Relaxed surfaces of CoSe (R3m)

Miller indices refer to the conventional cell with roughly a = 9.7 Å, c = 3.2 Å. A slab's termination, or an adsorbate's site, needn't be the most stable one. Unless it was free, the lattice is the bulk crystal's, which may come from another functional.

A (11-20) slab (18 Co and 18 Se atoms), relaxed in PBEsol with the first 12 atoms held:
36
Lattice="3.2119 0 0 -1.0706 11.2654 0 0 0 27.437" pbc="T T F"
Se 0 1.94 11.888
Co 2.757 4.227 11.888
Se 1.071 7.572 11.888
Co 0.616 9.86 11.888
Co 1.686 0.703 13.105
Co -0.455 6.335 13.105
Se 1.071 4.663 13.568
Se 2.141 10.296 13.568
Se 2.141 1.847 15.086
Se 0 7.479 15.086
Co 0.616 3.519 15.549
Co 1.686 9.152 15.549
Se 0.987 10.559 6.69
Se 2.423 4.728 7.044
Co 0.55 0.922 7.376
Co -0.643 9.738 8.092
Co 0.721 3.447 8.235
Co 0.897 5.896 8.402
Se -0.681 7.529 8.551
Se 2.171 1.807 8.728
Se -0.956 10.358 10.244
Se 1.065 4.578 10.271
Co -0.561 6.407 10.555
Co 1.724 0.717 10.695
Se 2.154 4.741 16.667
Se 0.015 10.375 16.665
Co 0.663 1.386 16.812
Co 1.738 7.018 16.811
Co 0.653 3.582 18.107
Co 1.735 9.213 18.105
Se 2.233 1.908 18.463
Se 0.103 7.534 18.462
Co 2.196 5.522 18.832
Co 0.074 11.15 18.831
Se 0.594 4.622 20.124
Se 1.684 10.253 20.122

A (10-11) slab (15 Co and 15 Se atoms), relaxed in PBEsol with the first 12 atoms held:
30
Lattice="5.7336 0 0 -2.5669 5.1269 0 0 0 28.2821" pbc="T T F"
Se 0.353 0.572 11.878
Co 1.562 2.528 12.265
Co 3.633 3.565 13.014
Co 1.562 4.845 13.014
Se 2.92 1.531 13.846
Se 0.062 3.296 13.846
Se 2.92 4.727 14.88
Co 0.962 1.557 15.268
Co 3.033 2.594 16.017
Co 0.962 3.874 16.017
Se 2.32 0.56 16.848
Se -0.538 2.325 16.848
Se 3.438 2.333 7.276
Se 0.547 4.119 7.276
Co 4.548 0.517 7.883
Co -1.574 4.298 7.883
Se 0.761 1.231 8.861
Co 2.02 3.27 8.967
Co 4.6 0.571 10.188
Co -1.548 4.369 10.188
Se 3.335 2.37 10.731
Se 0.626 4.043 10.731
Se 2.311 3.742 17.829
Co 0.362 0.586 18.199
Co 2.449 1.658 19.185
Co 0.386 2.932 19.185
Se 4.586 1.276 19.851
Se -0.912 4.672 19.851
Co 2.601 4.211 19.963
Se 1.616 2.617 21.077

A (12-32) slab (24 Co and 24 Se atoms), relaxed in PBEsol with the first 18 atoms held:
48
Lattice="6.026 0 0 -1.1413 10.2076 0 0 0 25.4503" pbc="T T F"
Co 4.942 2.583 10.608
Se -0.176 4.721 10.82
Co 4.942 0.257 11.324
Se 2.837 3.27 11.267
Se 2.544 6.631 11.314
Co 4.843 6.745 11.685
Co 0.788 8.129 12.043
Se 2.837 0.059 12.255
Se 5.557 1.969 12.749
Se 4.709 8.816 12.701
Co 0.788 5.802 12.759
Co 1.83 2.083 13.119
Co 3.801 3.466 13.477
Se 4.709 5.604 13.69
Se 1.696 4.153 14.136
Co 3.801 1.14 14.193
Se 1.402 7.514 14.184
Co 3.702 7.628 14.554
Se 0.333 0.404 6.703
Se 0.032 4.371 7.358
Co 2.024 3.741 8.008
Co 2 0.79 8.105
Co -0.104 2.172 8.067
Se 3.685 2.317 8.313
Se 3.136 5.77 8.29
Co 4.667 9.839 8.758
Se 2.412 9.437 8.916
Co -0.606 5.859 8.977
Co 1.669 7.302 9.349
Se -0.445 7.987 9.74
Se 0.688 1.209 10.013
Co 1.868 4.941 10.06
Co 2.988 1.161 10.288
Co -0.263 8.98 14.893
Se 1.666 0.892 15.028
Se 3.635 9.734 15.328
Co -0.295 6.629 15.649
Se 4.44 2.897 15.708
Co 0.689 2.84 16.075
Co 2.697 4.37 16.161
Se 3.633 6.414 16.582
Co 2.86 1.633 16.806
Co 0.336 0.223 16.93
Se 0.69 5.004 16.953
Se 0.495 8.412 17.027
Co 2.802 8.59 17.007
Se 4.262 0.31 18.129
Se 1.109 1.967 18.149

A (11-20) slab (36 Co and 36 Se atoms), relaxed in PBEsol with the first 24 atoms held:
72
Lattice="6.4237 0 0 2.1412 11.2654 0 0 0 27.437" pbc="T T F"
Co 1.526 1.406 11.888
Co 4.738 1.406 11.888
Se 1.071 3.693 11.888
Se 4.282 3.693 11.888
Co 2.596 7.038 11.888
Co 5.808 7.038 11.888
Se 2.141 9.326 11.888
Se 5.353 9.326 11.888
Co 2.596 4.93 13.105
Co 5.808 4.93 13.105
Co 3.667 10.563 13.105
Co 6.879 10.563 13.105
Se 3.212 0.97 13.568
Se 6.424 0.97 13.568
Se 4.282 6.603 13.568
Se 7.494 6.603 13.568
Se 2.141 3.786 15.086
Se 5.353 3.786 15.086
Se 3.212 9.419 15.086
Se 6.424 9.419 15.086
Co 0.455 2.114 15.549
Co 3.667 2.114 15.549
Co 1.526 7.746 15.549
Co 4.738 7.746 15.549
Se 1.237 0.565 6.652
Se 6.081 6.388 7.007
Se 4.628 1.037 7.128
Se 2.895 6.712 7.07
Co 6.483 1.815 8.139
Co 4.329 10.405 8.094
Co 8.196 10.729 8.143
Co 2.686 1.54 8.157
Co 4.764 7.806 8.232
Co 7.525 7.789 8.239
Co 1.337 5.398 8.37
Co 4.307 5.354 8.393
Se 2.769 3.699 8.596
Se 6.054 3.9 8.577
Se 6.294 9.586 8.653
Se 2.951 8.969 8.983
Se 6.345 0.984 10.227
Se 3.099 0.876 10.262
Se 4.289 6.634 10.289
Se 7.456 6.667 10.293
Co 2.682 4.867 10.573
Co 5.884 4.882 10.606
Co 3.623 10.501 10.61
Co 6.895 10.546 10.644
Se 2.13 0.885 16.677
Se 5.337 0.9 16.662
Se 3.201 6.519 16.679
Se 6.409 6.533 16.664
Co 3.601 4.242 16.829
Co 6.847 4.26 16.79
Co 4.668 9.874 16.831
Co 7.924 9.892 16.791
Co 3.672 1.996 18.106
Co 6.803 2.115 18.099
Co 4.749 7.628 18.108
Co 7.874 7.748 18.101
Se 5.249 3.766 18.43
Se 6.323 9.399 18.427
Se 2.051 3.707 18.484
Se 3.127 9.333 18.489
Co 5.489 0.061 18.819
Co 1.856 0.155 18.834
Co 6.566 5.689 18.822
Co 2.935 5.789 18.836
Se 3.682 0.812 20.029
Se 4.76 6.444 20.032
Se 0.42 1.201 20.188
Se 1.496 6.832 20.189
